Relaxed structures from a DFT study of a vacancy of Sc in Sc2O3 (Ia-3)

They can include metastable forms and reference structures, such as a clean host or a free molecule. Learned potentials proposed many of the starting structures, and made any amorphous part.

A periodic cell (O96Sc63, charge -3), relaxed in r2SCAN:
159
Lattice="0 9.8338 9.8338 -9.8338 -9.8338 0 0 -9.8338 9.8338" pbc="T T T"
O -1.503 -1.161 1.079
O -3.837 -3.369 1.223
O -6.077 -5.97 1.525
Sc -7.366 -7.365 2.469
Sc -4.54 -4.902 2.455
Sc -2.447 -2.453 2.453
Sc -0.343 0.001 2.452
O -8.652 -8.76 3.402
O -6.075 -3.844 3.403
O -3.748 -1.054 3.408
O -5.97 -8.309 3.758
O -3.845 -6.432 3.759
O -1.057 -1.506 3.761
O -8.31 -6.077 3.865
O -3.391 -3.743 3.875
O -1.519 1.163 3.851
Sc -4.914 -2.457 4.561
Sc -0.005 2.456 4.565
Sc -7.351 -9.478 4.93
Sc -2.457 -5.273 4.921
Sc -7.38 -4.539 4.932
Sc -2.459 -0.352 4.915
Sc -9.832 -12.293 5.269
Sc -4.902 -7.379 5.295
O -8.325 -11.003 5.972
O -3.37 -8.611 5.998
O -6.432 -6.075 5.99
O -1.523 -3.745 5.988
O -3.412 1.156 5.974
O -8.758 -8.322 6.083
O -1.055 -6.426 6.086
O -5.96 -3.39 6.092
O -3.847 -1.522 6.089
O -1.091 3.318 6.076
O -8.678 -13.694 6.423
O -6.082 -8.747 6.449
O -3.743 -5.96 6.444
O -1.172 -1.07 6.439
O -8.612 -3.836 6.465
Sc -0.376 4.973 7.35
Sc -7.37 -12.305 7.371
Sc -4.542 -9.89 7.402
Sc -9.478 -9.838 7.374
Sc -7.376 -7.376 7.376
Sc -2.454 -7.382 7.388
Sc -5.274 -4.913 7.378
Sc -0.352 -4.919 7.376
Sc -2.459 -2.459 7.376
Sc -7.382 -2.446 7.381
Sc -4.566 0.002 7.375
Sc -2.464 2.464 7.364
O -8.671 -15.817 8.316
O -6.14 -10.915 8.287
O -1.162 -8.755 8.332
O -8.67 -6.004 8.302
O -3.746 -3.847 8.312
O -6.074 -1.057 8.329
O -1.175 1.042 8.308
O -6.516 -13.593 8.744
O -8.792 -11.361 8.66
O -3.827 -8.235 8.676
O -5.994 -6.429 8.669
O -1.071 -3.395 8.663
O -8.756 -1.502 8.673
O -3.863 1.509 8.665
O -8.32 -8.676 8.761
O -1.506 -6.073 8.778
O -6.427 -3.748 8.78
O -3.396 -1.172 8.764
O -1.548 3.694 8.754
O -0.887 6.253 8.782
O -3.582 -10.886 8.948
Sc -4.861 -12.319 9.459
Sc 0 -7.382 9.492
Sc -4.92 -2.458 9.482
Sc -0.016 2.462 9.457
Sc -7.379 -15.103 9.83
Sc -7.372 -10.212 9.819
Sc -2.485 -9.498 9.823
Sc -7.401 -5.273 9.821
Sc -2.459 -4.565 9.836
Sc -7.382 -0.343 9.835
Sc -2.461 0.356 9.83
Sc -2.433 5.292 9.778
Sc -4.913 -7.373 10.187
Sc -0.004 -2.46 10.191
Sc -4.905 2.483 10.19
Sc -0.012 7.35 10.17
O -8.323 -13.585 10.91
O -6.442 -8.674 10.887
O -3.399 -6.08 10.9
O -8.299 -3.756 10.917
O -1.527 -1.174 10.877
O -6.433 1.182 10.909
O -3.385 3.752 10.922
O -8.76 -16.266 11.017
O -6.005 -11.366 10.999
O -1.053 -8.303 11.022
O -8.782 -6.442 10.994
O -3.861 -3.411 10.99
O -5.984 -1.518 10.997
O -1.073 1.515 10.992
O -8.677 -10.907 11.349
O -6.1 -5.991 11.35
O -1.17 -3.863 11.344
O -3.752 1.076 11.346
O -3.757 -8.751 11.37
O -8.647 -1.053 11.365
O -1.159 6.007 11.433
Sc -9.479 -14.738 12.317
Sc -7.376 -12.292 12.293
Sc -5.273 -9.847 12.268
Sc -7.386 -7.386 12.283
Sc -2.459 -7.376 12.293
Sc -9.482 -4.912 12.295
Sc -4.575 -4.918 12.299
Sc -7.376 -2.459 12.293
Sc -2.471 -2.464 12.299
Sc -5.27 -0.005 12.29
Sc -0.378 -0.015 12.297
Sc -2.459 2.458 12.293
O -8.675 -8.781 13.226
O -1.162 -6 13.216
O -6.105 -3.864 13.22
O -3.759 -1.091 13.152
O -1.166 3.841 13.239
O -1.081 -1.548 13.528
O -8.747 -13.219 13.586
O -5.992 -8.319 13.569
O -3.865 -6.448 13.563
O -8.768 -3.399 13.588
O -6.429 -10.999 13.675
O -8.319 -6.1 13.677
O -3.416 -3.756 13.672
O -6.453 -1.161 13.668
O -1.533 1.165 13.664
Sc -4.907 -2.433 14.415
Sc -0.013 2.434 14.395
Sc -7.37 -4.574 14.75
Sc -7.373 -9.482 14.756
Sc -2.434 -5.253 14.762
Sc -2.485 -0.376 14.807
Sc -4.919 -7.369 15.094
Sc -0.057 -2.432 15.127
O -1.337 -3.865 15.638
O -8.236 -10.992 15.842
O -6.448 -6.105 15.804
O -4.031 -1.336 15.803
O -8.752 -8.298 15.912
O -5.996 -3.415 15.912
O -1.053 -0.887 16.087
O -6.081 -8.768 16.269
O -3.757 -5.996 16.253
Sc -9.498 -9.845 17.184
Sc -7.376 -7.375 17.21
Sc -5.254 -4.906 17.235
O -3.866 -4.03 18.332
O -6 -6.453 18.507
O -8.304 -8.646 18.615
